Relaxed structures from a DFT study of a regular Al-O bond near the interface of amorphous Al2O3 on bixbyite In2O3(001)

They can include metastable forms and reference structures, such as a clean host or a free molecule. Learned potentials proposed many of the starting structures, and made any amorphous part.

A reaction's end (Al44H2In48O138), relaxed in r2SCAN:
232
Lattice="10.1571 0 0 0 10.1571 0 0 0 26.5713" pbc="T T T"
O 6.424 4.006 0.177
O 1.989 4.305 0.219
H 0.722 6.381 0.197
O 3.895 9.501 0.324
In 2.711 7.821 0.944
In 7.854 2.708 1.125
In 7.585 7.778 1.146
In 0.211 9.866 1.08
In 5.314 0.578 1.23
In 0.188 4.771 1.247
In 2.756 2.72 1.282
In 5.346 5.452 1.267
O 9.316 1.257 2.121
O 6.307 9.106 2.146
O 1.247 6.4 2.195
O 4.207 4.039 2.267
O 4.018 6.814 2.346
O 1.73 9.168 2.421
O 8.738 4.106 2.521
O 6.799 6.342 2.541
O 9.084 8.665 2.476
O 3.697 1.307 2.571
O 6.514 1.735 2.634
O 1.391 3.603 2.732
In 7.833 0.117 3.338
In 2.701 5.252 3.363
In 9.973 2.643 3.735
In 0.492 7.752 3.656
In 5.527 7.76 3.684
In 4.938 2.67 3.786
In 2.674 0.136 4.015
In 7.791 5.228 4.082
O 6.456 3.675 4.847
O 9.115 6.805 4.811
O 4.01 8.714 4.779
O 8.742 1.251 4.9
O 1.36 1.684 4.855
O 3.672 4.127 4.937
O 1.741 6.347 4.916
O 6.796 9.184 4.865
O 1.252 9.097 5.223
O 4.105 1.328 5.294
O 9.21 4.025 5.282
O 6.322 6.435 5.256
In 0.162 0.479 6.249
In 2.694 2.695 6.249
In 0.164 5.581 6.241
In 2.674 7.771 6.242
In 7.761 7.774 6.224
In 5.234 9.958 6.225
In 7.781 2.69 6.257
In 5.229 4.896 6.266
O 6.339 1.357 7.195
O 1.272 4.039 7.217
O 4.104 6.435 7.215
O 9.186 9.109 7.193
O 1.721 1.274 7.597
O 6.802 4.119 7.575
O 8.733 6.353 7.562
O 6.414 8.745 7.636
O 3.643 9.204 7.558
O 9.12 1.717 7.66
O 4.028 3.659 7.693
O 1.339 6.811 7.672
In 7.753 0.16 8.419
In 2.685 5.238 8.451
In 0.5 2.699 8.778
In 5.571 2.698 8.794
In 4.864 7.793 8.767
In 9.949 7.778 8.779
In 2.679 0.162 9.122
In 7.768 5.247 9.106
O 6.417 6.825 9.843
O 4.012 1.731 9.938
O 9.113 3.663 9.872
O 1.327 8.759 9.896
O 8.721 9.21 9.947
O 6.79 1.277 9.954
O 1.712 4.125 9.993
O 3.633 6.383 9.975
O 6.366 4.064 10.315
O 9.189 6.435 10.341
O 4.088 9.15 10.329
O 1.248 1.362 10.367
In 5.188 0.534 11.34
In 7.781 2.712 11.287
In 0.134 4.877 11.308
In 5.246 5.608 11.289
In 2.677 7.821 11.308
In 7.724 7.795 11.291
In 0.116 9.996 11.317
In 2.675 2.679 11.356
O 4.134 4.035 12.168
O 6.279 9.135 12.237
O 1.227 6.432 12.334
O 9.172 1.373 12.378
O 6.416 1.819 12.642
O 8.744 4.123 12.64
O 6.795 6.37 12.609
O 4.023 6.878 12.688
O 9.092 8.77 12.653
O 1.678 9.189 12.668
O 3.617 1.305 12.847
O 1.348 3.651 12.755
In 7.668 0.136 13.435
In 2.724 5.275 13.374
In 0.399 7.735 13.808
In 4.913 2.744 13.862
In 9.979 2.735 13.921
In 5.506 7.755 13.934
In 7.86 5.318 14.151
In 2.555 0.068 14.286
O 3.803 4.256 14.806
O 8.907 6.991 14.872
O 6.97 8.972 14.888
O 4.149 9.042 15.002
O 1.055 1.419 15.073
O 6.704 3.582 15.081
O 8.673 1.137 15.199
O 5.794 1.247 15.201
O 2.113 6.302 15.228
O 9.325 4.173 15.334
O 6.089 6.156 15.25
O 1.099 8.912 15.447
Al 7.244 2.012 15.78
Al 7.995 8.086 15.949
Al 4.771 0.141 16.084
Al 10.129 0.185 16.089
O 3.337 1.173 16.253
Al 6.02 4.753 16.255
Al 3.044 4.941 16.272
O 1.588 3.882 16.404
Al 1.908 2.102 16.714
Al 0.045 4.79 16.713
Al 1.668 7.323 16.655
O 9.129 9.076 16.922
O 4.621 4.102 17.108
O 0.108 6.52 17.191
O 7.458 4.887 17.383
O 7.056 7.612 17.35
O 0.623 1.091 17.521
O 7.299 2.072 17.545
O 2.849 6.139 17.618
O 5.571 9.903 17.574
O 1.46 8.514 18.019
O 9.756 3.948 18.305
O 2.444 2.786 18.45
Al 7.995 3.483 18.404
Al 7.587 6.331 18.393
Al 9.863 8.145 18.355
Al 4.163 3.205 18.542
Al 5.85 8.307 18.567
Al 6.509 0.828 18.698
O 4.138 8.005 18.965
Al 0.759 0.714 19.258
Al 1.088 3.599 19.335
Al 2.599 8.725 19.344
O 5.012 1.821 19.351
Al 3.347 6.225 19.381
O 6.206 6.609 19.39
O 8.896 6.968 19.438
O 4.282 4.57 19.639
O 6.817 9.428 19.582
O 9.741 9.547 19.6
O 2.461 0.28 19.735
O 6.928 3.925 19.71
O 7.727 1.472 20.029
O 0.301 2.2 20.152
O 1.87 4.899 20.221
O 2.111 7.338 20.3
Al 5.936 5.333 20.584
Al 8.234 9.849 20.64
Al 3.938 1.017 20.737
Al 6.49 2.59 20.905
O 4.292 6.273 21.194
Al 8.554 6.807 21.241
Al 3.697 4.238 21.395
Al 9.239 2.273 21.529
O 3.103 2.477 21.461
Al 1.661 6.166 21.631
O 5.536 1.246 21.709
O 7.302 5.694 21.72
O 3.745 9.509 21.735
O 5.447 3.96 21.776
O 7.876 8.398 21.766
O 9.157 0.548 22.002
O 10.044 6.134 21.97
O 7.75 2.97 22.106
Al 3.984 7.734 22.161
O 0.136 3.393 22.468
Al 1.817 2.839 22.749
O 2.501 4.653 22.65
O 1.493 0.956 22.867
O 2.409 7.355 22.853
Al 6.926 4.275 23.079
Al 2.944 0.01 23.167
Al 9.938 4.955 23.35
Al 6.901 8.373 23.296
Al 0.01 0.093 23.372
Al 5.722 1.244 23.454
O 5.194 7.792 23.466
O 0.114 8.584 23.94
O 6.892 10.092 23.951
O 4.101 0.958 24.09
O 6.109 5.455 24.145
O 6.161 2.778 24.158
O 8.421 4.746 24.151
O 0.937 5.795 24.447
O 7.917 7.49 24.385
O 1.678 3.072 24.537
Al 1.764 7.723 24.522
O 2.506 9.373 24.626
O 9.509 1.086 24.75
Al 4.793 6.387 24.89
Al 2.329 4.742 25.097
O 4.105 4.601 25.247
Al 7.472 5.923 25.2
Al 7.92 0.43 25.344
Al 9.38 7.906 25.395
O 3.113 6.86 25.496
Al 0.495 2.254 25.582
Al 5.262 3.287 25.58
Al 3.237 0.492 25.722
H 0.616 5.909 26.198
O 5.957 6.762 26.283
O 0.856 8.21 26.325
O 8.579 9.251 26.319
O 4.234 2.004 26.419
O 1.605 1.165 26.538
O 6.93 1.228 26.496
O 8.674 6.474 26.486
O 9.582 3.209 26.565

A reaction's end (Al44H2In48O138), relaxed in r2SCAN:
232
Lattice="10.1571 0 0 0 10.1571 0 0 0 26.5713" pbc="T T T"
O 1.584 1.155 0.024
O 6.472 4.042 0.162
O 1.962 4.376 0.248
O 3.892 9.53 0.347
In 2.713 7.801 0.949
In 0.106 4.982 1.031
In 7.888 2.729 1.125
In 0.22 9.867 1.102
In 5.312 0.6 1.244
In 7.597 7.778 1.151
In 2.706 2.746 1.313
In 5.346 5.446 1.29
O 9.315 1.277 2.117
O 1.223 6.437 2.107
O 6.318 9.12 2.142
O 4.203 4.038 2.256
O 4.013 6.81 2.369
O 1.734 9.167 2.413
O 8.764 4.173 2.469
O 6.801 6.361 2.542
O 9.085 8.676 2.479
O 3.688 1.325 2.578
O 6.515 1.76 2.63
O 1.38 3.65 2.717
In 7.831 0.142 3.338
In 2.667 5.256 3.329
In 0.491 7.754 3.641
In 9.979 2.697 3.698
In 5.527 7.776 3.686
In 4.931 2.685 3.788
In 2.669 0.153 4.015
In 7.801 5.239 4.062
O 1.353 1.706 4.84
O 6.455 3.693 4.836
O 9.114 6.822 4.806
O 4.008 8.733 4.776
O 8.745 1.284 4.883
O 3.665 4.148 4.926
O 1.73 6.367 4.879
O 6.795 9.204 4.864
O 1.248 9.111 5.21
O 4.103 1.344 5.297
O 9.208 4.044 5.267
O 6.325 6.449 5.251
In 0.156 0.5 6.231
In 2.687 2.713 6.237
In 7.781 2.706 6.245
In 0.159 5.596 6.23
In 2.671 7.784 6.227
In 7.76 7.788 6.219
In 5.231 9.973 6.225
In 5.226 4.911 6.254
O 6.34 1.371 7.191
O 1.266 4.055 7.211
O 4.097 6.448 7.205
O 9.187 9.125 7.185
O 1.718 1.286 7.59
O 6.799 4.131 7.568
O 8.732 6.365 7.559
O 6.412 8.757 7.635
O 3.639 9.213 7.554
O 9.117 1.732 7.651
O 4.025 3.671 7.686
O 1.337 6.824 7.654
In 7.755 0.172 8.414
In 2.682 5.248 8.444
In 0.499 2.707 8.772
In 5.568 2.708 8.787
In 4.862 7.801 8.762
In 9.948 7.789 8.771
In 2.674 0.17 9.116
In 7.768 5.253 9.101
O 6.414 6.83 9.841
O 4.011 1.736 9.935
O 9.112 3.667 9.871
O 1.326 8.762 9.896
O 8.72 9.217 9.944
O 6.787 1.283 9.951
O 1.711 4.131 9.99
O 3.63 6.388 9.971
O 6.365 4.069 10.311
O 9.19 6.44 10.337
O 4.084 9.155 10.327
O 1.246 1.365 10.365
In 5.188 0.536 11.337
In 7.779 2.714 11.286
In 0.133 4.881 11.307
In 5.244 5.61 11.285
In 2.676 7.824 11.309
In 7.723 7.797 11.287
In 0.115 9.998 11.317
In 2.675 2.682 11.354
O 4.134 4.036 12.171
O 6.277 9.136 12.239
O 1.227 6.432 12.34
O 9.171 1.372 12.38
O 6.416 1.818 12.644
O 8.745 4.122 12.639
O 6.794 6.37 12.608
O 4.021 6.877 12.689
O 9.091 8.769 12.653
O 1.675 9.189 12.673
O 3.616 1.303 12.849
O 1.349 3.65 12.755
In 7.666 0.132 13.439
In 2.724 5.273 13.38
In 0.396 7.736 13.811
In 4.913 2.739 13.865
In 9.982 2.728 13.921
In 5.509 7.75 13.934
In 7.859 5.313 14.15
In 2.56 0.061 14.291
O 3.803 4.25 14.812
O 8.907 6.986 14.875
O 6.971 8.963 14.895
O 4.152 9.033 15.006
O 1.055 1.408 15.08
O 6.703 3.574 15.086
O 8.674 1.127 15.204
O 5.795 1.236 15.207
O 2.113 6.29 15.242
O 9.323 4.164 15.332
O 6.095 6.152 15.256
O 1.101 8.9 15.461
Al 7.244 2.003 15.783
Al 7.992 8.074 15.958
Al 4.776 0.127 16.094
Al 10.128 0.174 16.096
O 3.34 1.159 16.26
Al 6.019 4.746 16.258
Al 3.04 4.929 16.281
O 1.585 3.868 16.409
Al 1.91 2.086 16.718
Al 0.04 4.778 16.712
Al 1.66 7.307 16.669
O 9.128 9.066 16.932
O 4.622 4.094 17.115
O 0.094 6.507 17.197
O 7.455 4.877 17.389
O 7.062 7.601 17.369
O 0.628 1.073 17.53
O 7.298 2.057 17.55
O 2.833 6.118 17.635
O 5.575 9.882 17.587
O 1.455 8.481 18.05
O 9.752 3.933 18.302
Al 7.992 3.47 18.405
Al 7.59 6.315 18.408
Al 9.855 8.133 18.368
O 2.448 2.771 18.451
Al 4.168 3.186 18.545
Al 5.844 8.287 18.586
Al 6.515 0.809 18.708
O 4.131 7.978 18.984
Al 0.763 0.701 19.268
Al 1.089 3.591 19.323
O 5.019 1.801 19.353
Al 3.313 6.189 19.405
O 6.211 6.597 19.407
Al 2.596 8.7 19.374
O 8.9 6.95 19.462
O 4.282 4.549 19.648
O 6.811 9.409 19.61
O 9.737 9.535 19.614
O 2.465 0.261 19.742
O 6.93 3.917 19.715
O 7.732 1.46 20.033
O 0.307 2.198 20.155
O 1.858 4.906 20.198
O 2.124 7.333 20.37
Al 5.935 5.324 20.596
Al 3.95 0.986 20.738
Al 8.233 9.823 20.662
Al 6.5 2.579 20.91
O 4.284 6.24 21.222
Al 8.565 6.772 21.262
Al 3.72 4.201 21.398
Al 9.234 2.257 21.519
O 3.128 2.445 21.452
O 5.55 1.229 21.713
O 7.299 5.68 21.737
Al 1.666 6.12 21.676
O 5.459 3.941 21.785
O 7.894 8.364 21.821
O 3.742 9.485 21.752
O 9.143 0.544 22.001
O 10.046 6.049 22.004
O 7.76 2.974 22.108
Al 3.95 7.706 22.178
O 0.151 3.295 22.53
O 2.504 4.591 22.623
O 1.512 0.928 22.822
Al 1.853 2.782 22.752
O 2.389 7.316 22.93
Al 6.919 4.277 23.09
Al 2.961 0.006 23.185
Al 6.87 8.395 23.336
Al 0.012 0.139 23.364
Al 9.956 4.836 23.39
Al 5.731 1.257 23.459
O 5.17 7.803 23.476
H 9.367 6.817 24.001
O 0.114 8.678 23.968
O 6.902 10.12 23.96
O 4.121 0.958 24.1
O 6.155 2.795 24.162
O 8.4 4.722 24.166
O 6.111 5.474 24.158
O 1.027 5.525 24.515
H 9.872 6.487 24.451
O 1.8 2.919 24.57
O 7.761 7.595 24.581
Al 1.819 7.773 24.616
O 2.494 9.429 24.666
O 9.507 1.114 24.751
Al 4.816 6.423 24.917
Al 2.372 4.592 25.128
O 4.132 4.618 25.3
Al 7.461 5.891 25.259
Al 7.932 0.439 25.358
Al 9.391 7.942 25.407
O 3.2 6.957 25.54
Al 0.505 2.233 25.596
Al 5.288 3.293 25.605
Al 3.247 0.531 25.746
O 6.003 6.744 26.334
O 0.87 8.041 26.281
O 4.217 2.042 26.439
O 8.637 9.285 26.369
O 6.933 1.25 26.497
O 9.6 3.242 26.527
O 8.779 6.406 26.532

A reaction's end (Al44H2In48O138), relaxed in r2SCAN:
232
Lattice="10.1571 0 0 0 10.1571 0 0 0 26.5713" pbc="T T T"
O 1.567 1.151 0.162
O 6.494 4.054 0.159
O 3.854 9.56 0.282
In 2.699 7.858 0.932
In 0.089 4.886 1.038
In 7.608 7.753 1.139
In 0.208 9.874 1.129
In 5.297 0.557 1.209
In 7.832 2.699 1.164
In 2.716 2.704 1.32
In 5.325 5.446 1.258
O 1.23 6.381 2.032
O 9.288 1.257 2.146
O 6.306 9.097 2.139
O 4.175 4.035 2.232
O 4 6.814 2.341
O 8.743 4.136 2.51
O 6.783 6.34 2.533
O 9.069 8.656 2.496
O 1.737 9.14 2.483
O 3.7 1.302 2.589
O 6.486 1.731 2.631
O 1.358 3.665 2.662
In 7.817 0.12 3.343
In 2.665 5.257 3.313
In 0.493 7.731 3.617
In 9.97 2.688 3.698
In 5.519 7.763 3.671
In 4.92 2.672 3.781
In 2.667 0.137 4.03
In 7.79 5.232 4.065
O 1.35 1.712 4.833
O 6.442 3.68 4.84
O 9.116 6.81 4.805
O 4.014 8.716 4.789
O 8.736 1.271 4.896
O 3.655 4.143 4.914
O 1.724 6.362 4.859
O 6.788 9.191 4.869
O 1.243 9.102 5.24
O 4.096 1.336 5.308
O 9.205 4.035 5.282
O 6.323 6.441 5.251
In 0.151 0.496 6.23
In 2.684 2.71 6.235
In 7.777 2.697 6.245
In 5.221 4.903 6.248
In 0.157 5.59 6.226
In 2.666 7.779 6.226
In 7.76 7.782 6.214
In 5.231 9.963 6.225
O 6.337 1.363 7.197
O 1.269 4.054 7.216
O 4.095 6.441 7.207
O 9.18 9.121 7.193
O 1.717 1.286 7.592
O 6.799 4.129 7.572
O 8.733 6.364 7.563
O 6.413 8.749 7.639
O 3.641 9.206 7.562
O 9.117 1.729 7.662
O 4.025 3.668 7.685
O 1.337 6.815 7.653
In 7.754 0.167 8.414
In 2.685 5.245 8.443
In 0.501 2.706 8.771
In 5.574 2.708 8.784
In 4.864 7.796 8.76
In 9.95 7.788 8.767
In 2.679 0.171 9.114
In 7.772 5.252 9.101
O 6.418 6.83 9.849
O 4.017 1.741 9.94
O 9.122 3.673 9.88
O 1.329 8.761 9.896
O 6.796 1.286 9.953
O 1.718 4.132 9.998
O 3.636 6.385 9.977
O 8.723 9.217 9.951
O 6.372 4.07 10.319
O 9.198 6.441 10.343
O 4.089 9.158 10.331
O 1.254 1.369 10.369
In 5.199 0.539 11.329
In 7.794 2.718 11.284
In 0.147 4.887 11.312
In 5.255 5.615 11.29
In 2.683 7.826 11.306
In 7.731 7.796 11.289
In 0.12 10 11.312
In 2.681 2.688 11.354
O 4.139 4.045 12.184
O 6.285 9.139 12.239
O 9.186 1.378 12.382
O 1.241 6.435 12.352
O 6.428 1.823 12.635
O 6.808 6.37 12.621
O 8.769 4.125 12.658
O 4.03 6.887 12.696
O 9.098 8.771 12.659
O 1.683 9.196 12.67
O 1.374 3.661 12.777
O 3.627 1.319 12.856
In 7.677 0.14 13.431
In 2.742 5.283 13.401
In 4.933 2.762 13.847
In 0.406 7.744 13.81
In 9.999 2.737 13.93
In 5.515 7.761 13.932
In 7.889 5.319 14.166
In 2.561 0.079 14.28
O 3.905 4.329 14.838
O 8.935 6.981 14.9
O 6.978 8.972 14.885
O 4.161 9.071 15.009
O 1.073 1.422 15.087
O 6.73 3.591 15.067
O 8.69 1.126 15.197
O 5.816 1.276 15.191
O 6.136 6.186 15.279
O 2.126 6.297 15.258
O 9.352 4.154 15.379
O 1.117 8.911 15.452
Al 7.276 2.025 15.776
Al 7.984 8.068 15.946
Al 4.781 0.187 16.07
Al 10.137 0.17 16.09
Al 6 4.741 16.227
O 3.356 1.209 16.289
Al 3.088 4.964 16.303
O 1.636 3.898 16.424
Al 1.909 2.108 16.745
Al 1.701 7.338 16.671
Al 0.082 4.78 16.754
O 9.125 9.053 16.917
O 4.642 4.089 17.153
O 0.16 6.508 17.245
O 7.457 4.881 17.365
O 7.046 7.627 17.372
O 0.625 1.07 17.52
O 7.357 2.082 17.544
O 5.637 9.961 17.532
O 2.994 6.212 17.623
O 1.425 8.526 18.021
Al 9.825 8.087 18.342
Al 8.018 3.508 18.403
O 9.79 3.973 18.372
Al 7.454 6.294 18.402
O 2.422 2.801 18.495
Al 5.852 8.406 18.495
Al 4.148 3.194 18.577
Al 6.559 0.858 18.691
O 4.163 8.166 18.957
Al 0.746 0.641 19.244
Al 3.747 6.373 19.324
O 5.946 6.497 19.258
Al 2.56 8.699 19.338
O 5.044 1.808 19.35
Al 1.09 3.542 19.464
O 8.764 6.925 19.451
O 6.821 9.432 19.574
O 9.719 9.471 19.622
O 2.454 0.238 19.719
O 6.897 3.92 19.684
O 4.186 4.557 19.688
O 7.75 1.472 20.046
O 0.251 2.108 20.11
O 2.151 7.218 20.189
Al 5.868 5.271 20.601
Al 3.965 0.919 20.708
O 1.796 4.669 20.661
Al 8.211 9.783 20.677
Al 6.463 2.57 20.896
O 4.331 6.301 21.215
Al 8.465 6.777 21.267
Al 9.158 2.161 21.44
O 3.097 2.344 21.354
Al 3.6 4.122 21.44
Al 1.518 6.258 21.527
O 5.568 1.179 21.701
O 7.204 5.687 21.704
O 3.74 9.402 21.732
O 5.405 3.896 21.752
O 7.809 8.352 21.796
O 9.062 0.501 22.031
O 9.945 6.038 21.977
O 7.754 3.015 22.067
Al 3.957 7.663 22.258
O 0.161 3.128 22.443
O 1.48 0.767 22.624
Al 1.865 2.571 22.723
O 2.313 7.218 22.881
O 2.854 4.177 23.033
Al 6.797 4.233 23.093
Al 9.729 4.627 23.15
Al 2.956 10.139 23.137
Al 10.146 0.164 23.389
Al 6.897 8.334 23.384
Al 5.748 1.191 23.459
O 5.167 7.781 23.549
O 0.064 8.691 23.943
O 6.923 10.062 23.988
O 4.142 0.886 24.053
O 6.113 2.763 24.144
O 8.301 4.676 24.098
O 6.012 5.419 24.184
O 0.845 4.819 24.342
O 7.92 7.4 24.435
O 1.909 2.436 24.537
Al 1.718 7.885 24.623
O 2.422 9.49 24.626
O 9.537 1.118 24.813
H 0.636 5.683 24.801
Al 2.483 4.179 24.856
H 0.478 6.766 24.922
Al 4.747 6.41 24.97
Al 7.446 5.832 25.239
Al 7.962 0.411 25.384
Al 9.442 7.852 25.387
O 4.101 4.618 25.513
O 3.103 6.997 25.49
Al 5.311 3.287 25.627
Al 3.174 0.603 25.702
Al 0.556 2.316 25.727
O 6.001 6.762 26.308
O 8.553 9.176 26.324
O 4.223 2.035 26.414
O 0.862 8.307 26.419
O 6.92 1.226 26.492
O 9.449 3.218 26.539
O 1.735 3.959 26.525
O 8.778 6.342 26.533

A reaction's end (Al44H2In48O138), relaxed in HSE06:
232
Lattice="10.1571 0 0 0 10.1571 0 0 0 26.5713" pbc="T T T"
O 9.586 3.199 0.014
O 6.393 3.977 0.218
O 1.993 4.285 0.226
H 0.667 6.358 0.214
O 3.89 9.508 0.343
In 2.716 7.821 0.952
In 7.855 2.701 1.135
In 0.215 9.861 1.094
In 5.32 0.574 1.236
In 7.602 7.783 1.164
In 2.777 2.717 1.294
In 0.217 4.735 1.278
In 5.359 5.453 1.283
O 9.32 1.25 2.138
O 1.254 6.383 2.211
O 6.318 9.102 2.151
O 4.209 4.047 2.285
O 4.026 6.812 2.351
O 1.731 9.161 2.43
O 8.749 4.097 2.531
O 6.808 6.344 2.549
O 9.091 8.667 2.491
O 3.706 1.307 2.583
O 6.514 1.722 2.643
O 1.405 3.588 2.748
In 7.838 0.118 3.349
In 2.71 5.248 3.377
In 9.981 2.633 3.749
In 0.501 7.744 3.663
In 5.536 7.761 3.691
In 4.944 2.669 3.795
In 2.682 0.132 4.023
In 7.801 5.224 4.089
O 9.124 6.796 4.818
O 4.02 8.715 4.785
O 8.752 1.25 4.908
O 1.367 1.675 4.866
O 6.463 3.674 4.852
O 3.683 4.122 4.948
O 1.749 6.346 4.924
O 6.802 9.18 4.869
O 1.264 9.094 5.225
O 4.113 1.326 5.298
O 9.216 4.022 5.287
O 6.332 6.431 5.258
In 0.171 5.578 6.247
In 2.682 7.769 6.246
In 7.769 7.772 6.228
In 5.241 9.958 6.23
In 0.17 0.475 6.255
In 2.703 2.691 6.256
In 7.788 2.689 6.262
In 5.236 4.895 6.271
O 6.349 1.355 7.198
O 1.283 4.038 7.221
O 4.109 6.433 7.218
O 9.191 9.108 7.193
O 1.726 1.274 7.603
O 6.807 4.117 7.576
O 8.741 6.354 7.565
O 6.419 8.748 7.635
O 3.652 9.2 7.561
O 9.129 1.714 7.66
O 4.037 3.66 7.697
O 1.344 6.807 7.672
In 7.76 0.161 8.418
In 2.692 5.238 8.452
In 0.505 2.7 8.779
In 5.579 2.699 8.795
In 4.87 7.793 8.767
In 9.956 7.778 8.778
In 2.685 0.162 9.124
In 7.774 5.247 9.106
O 6.42 6.823 9.84
O 6.796 1.285 9.948
O 4.02 1.729 9.941
O 9.12 3.665 9.873
O 1.332 8.761 9.896
O 8.73 9.209 9.939
O 1.713 4.127 9.991
O 3.639 6.388 9.972
O 6.372 4.068 10.31
O 9.194 6.434 10.337
O 4.09 9.152 10.326
O 1.258 1.363 10.364
In 5.195 0.537 11.335
In 7.783 2.716 11.286
In 0.14 4.881 11.307
In 5.25 5.609 11.285
In 2.684 7.824 11.307
In 7.727 7.796 11.282
In 0.121 10.001 11.308
In 2.681 2.685 11.353
O 4.134 4.043 12.167
O 6.292 9.144 12.223
O 1.234 6.433 12.344
O 9.173 1.376 12.373
O 6.417 1.818 12.636
O 8.75 4.127 12.633
O 6.797 6.374 12.598
O 9.096 8.778 12.634
O 1.352 3.655 12.747
O 4.028 6.878 12.683
O 1.679 9.193 12.659
O 3.62 1.312 12.843
In 7.674 0.136 13.426
In 2.732 5.277 13.378
In 0.391 7.749 13.791
In 4.913 2.739 13.857
In 9.986 2.736 13.91
In 5.514 7.754 13.924
In 7.864 5.316 14.143
In 2.557 0.065 14.277
O 3.81 4.252 14.803
O 8.908 6.99 14.848
O 6.979 8.964 14.868
O 4.163 9.057 14.973
O 1.049 1.41 15.06
O 6.705 3.581 15.077
O 8.668 1.133 15.191
O 5.792 1.256 15.203
O 6.106 6.153 15.237
O 2.127 6.286 15.237
O 9.327 4.165 15.319
O 1.098 8.904 15.429
Al 7.245 2.012 15.778
Al 7.995 8.075 15.935
Al 4.77 0.143 16.075
Al 10.132 0.177 16.077
O 3.328 1.163 16.233
Al 6.015 4.751 16.244
Al 3.04 4.932 16.272
O 1.585 3.869 16.397
Al 1.907 2.091 16.705
Al 0.04 4.776 16.703
Al 1.656 7.295 16.66
O 9.132 9.066 16.904
O 4.619 4.105 17.107
O 0.093 6.505 17.176
O 7.056 7.616 17.344
O 7.448 4.889 17.382
O 0.629 1.078 17.511
O 7.295 2.072 17.545
O 2.835 6.123 17.625
O 5.561 9.906 17.571
O 1.45 8.492 18.017
O 9.748 3.941 18.295
Al 9.851 8.149 18.345
O 2.441 2.781 18.443
Al 7.985 3.487 18.398
Al 7.583 6.335 18.387
Al 4.158 3.208 18.542
Al 5.845 8.31 18.561
Al 6.496 0.832 18.699
O 4.133 7.999 18.957
Al 0.756 0.716 19.251
Al 1.084 3.598 19.324
Al 2.594 8.718 19.338
O 5.001 1.821 19.352
Al 3.334 6.219 19.385
O 6.204 6.611 19.385
O 8.891 6.973 19.432
O 4.278 4.57 19.639
O 6.812 9.433 19.572
O 9.732 9.554 19.585
O 2.453 0.271 19.733
O 6.924 3.923 19.709
O 7.714 1.47 20.036
O 0.293 2.203 20.143
O 1.863 4.905 20.204
O 2.118 7.342 20.311
Al 5.932 5.335 20.579
Al 8.231 9.853 20.63
Al 3.925 1.021 20.743
Al 6.482 2.594 20.908
O 4.282 6.269 21.192
Al 8.55 6.812 21.237
Al 3.693 4.241 21.391
Al 9.231 2.274 21.526
O 3.093 2.481 21.461
Al 1.662 6.163 21.631
O 5.521 1.256 21.713
O 7.3 5.697 21.711
O 3.733 9.516 21.742
O 5.444 3.965 21.773
O 7.87 8.405 21.756
O 9.164 0.548 21.995
O 10.043 6.139 21.968
O 7.743 2.971 22.108
Al 3.97 7.734 22.157
O 0.126 3.395 22.463
O 2.485 4.654 22.633
Al 1.806 2.845 22.748
O 1.494 0.962 22.882
O 2.405 7.35 22.863
Al 6.926 4.286 23.076
Al 2.944 0.013 23.179
Al 9.943 4.961 23.349
Al 6.888 8.395 23.284
Al 0.009 0.102 23.375
Al 5.714 1.258 23.457
O 5.191 7.799 23.451
O 0.12 8.597 23.954
O 6.888 10.109 23.951
O 4.1 0.96 24.102
O 8.418 4.777 24.142
O 6.106 5.463 24.143
O 6.154 2.788 24.166
O 7.91 7.531 24.375
O 1.661 3.083 24.535
O 0.94 5.794 24.459
Al 1.765 7.722 24.535
O 2.512 9.371 24.637
O 9.505 1.095 24.75
Al 4.785 6.376 24.899
Al 2.32 4.739 25.11
O 4.096 4.599 25.236
Al 7.467 5.969 25.177
Al 7.92 0.436 25.346
Al 9.376 7.928 25.398
O 3.114 6.86 25.512
Al 0.496 2.254 25.591
Al 5.255 3.288 25.589
Al 3.236 0.49 25.733
H 0.558 5.88 26.214
O 5.948 6.745 26.285
O 0.859 8.195 26.339
O 8.592 9.271 26.331
O 4.231 2 26.428
O 1.603 1.164 26.546
O 6.934 1.223 26.508
O 8.65 6.517 26.467
